Relaxed structures: Mn8N

In Mn8N, every Mn atom was replaced by V, Cr, Co or Ni. Each began in the structure of Mn8N, and the atoms and the lattice relaxed within its symmetry.

Mn8N (Fm-3m), spin-polarized, relaxed in r2SCAN:
{"group": "Fm-3m", "cell": {"a": 7.906}, "sites": [["Mn", "8c", 0.25, 0.25, 0.25], ["Mn", "24e", 0, 0, 0.2533], ["N", "4a", 0, 0, 0]]}

Mn8N (Fm-3m), spin-polarized, relaxed in HISS (doubtful):
{"group": "Fm-3m", "cell": {"a": 8.55}, "sites": [["Mn", "8c", 0.25, 0.25, 0.25], ["Mn", "24e", 0, 0, 0.251], ["N", "4a", 0, 0, 0]]}

Mn8N (Fm-3m), spin-polarized, relaxed in HSE06:
{"group": "Fm-3m", "cell": {"a": 8.446}, "sites": [["Mn", "8c", 0.25, 0.25, 0.25], ["Mn", "24e", 0, 0, 0.2517], ["N", "4a", 0, 0, 0]]}

V8N (Fm-3m), unstable to distortion according to a learned potential, relaxed in PBEsol:
{"group": "Fm-3m", "cell": {"a": 7.657}, "sites": [["N", "4a", 0, 0, 0], ["V", "8c", 0.25, 0.25, 0.25], ["V", "24e", 0, 0, 0.2543]]}

V8N (Fm-3m), unstable to distortion according to a learned potential, relaxed in HSE06:
{"group": "Fm-3m", "cell": {"a": 7.66}, "sites": [["N", "4a", 0, 0, 0], ["V", "8c", 0.25, 0.25, 0.25], ["V", "24e", 0, 0, 0.2539]]}

Cr8N (Fm-3m), unstable to distortion according to a learned potential, relaxed in PBEsol:
{"group": "Fm-3m", "cell": {"a": 7.306}, "sites": [["Cr", "8c", 0.25, 0.25, 0.25], ["Cr", "24e", 0, 0, 0.2562], ["N", "4a", 0, 0, 0]]}

Cr8N (Fm-3m), unstable to distortion according to a learned potential, relaxed in HSE06:
{"group": "Fm-3m", "cell": {"a": 7.281}, "sites": [["Cr", "8c", 0.25, 0.25, 0.25], ["Cr", "24e", 0, 0, 0.2562], ["N", "4a", 0, 0, 0]]}

Ni8N (Fm-3m), spin-polarized, relaxed in HSE06 (doubtful):
{"group": "Fm-3m", "cell": {"a": 7.268}, "sites": [["N", "4a", 0, 0, 0], ["Ni", "8c", 0.25, 0.25, 0.25], ["Ni", "24e", 0, 0, 0.26]]}

Co8N (Fm-3m), held on the lattice of Mn8N, spin-polarized, relaxed in r2SCAN:
{"group": "Fm-3m", "cell": {"a": 7.747}, "sites": [["Co", "8c", 0.25, 0.25, 0.25], ["Co", "24e", 0, 0, 0.2598], ["N", "4a", 0, 0, 0]]}

Co8N (Fm-3m), held on the lattice of Mn8N, spin-polarized, relaxed in PBEsol:
{"group": "Fm-3m", "cell": {"a": 7.134}, "sites": [["Co", "8c", 0.25, 0.25, 0.25], ["Co", "24e", 0, 0, 0.2591], ["N", "4a", 0, 0, 0]]}
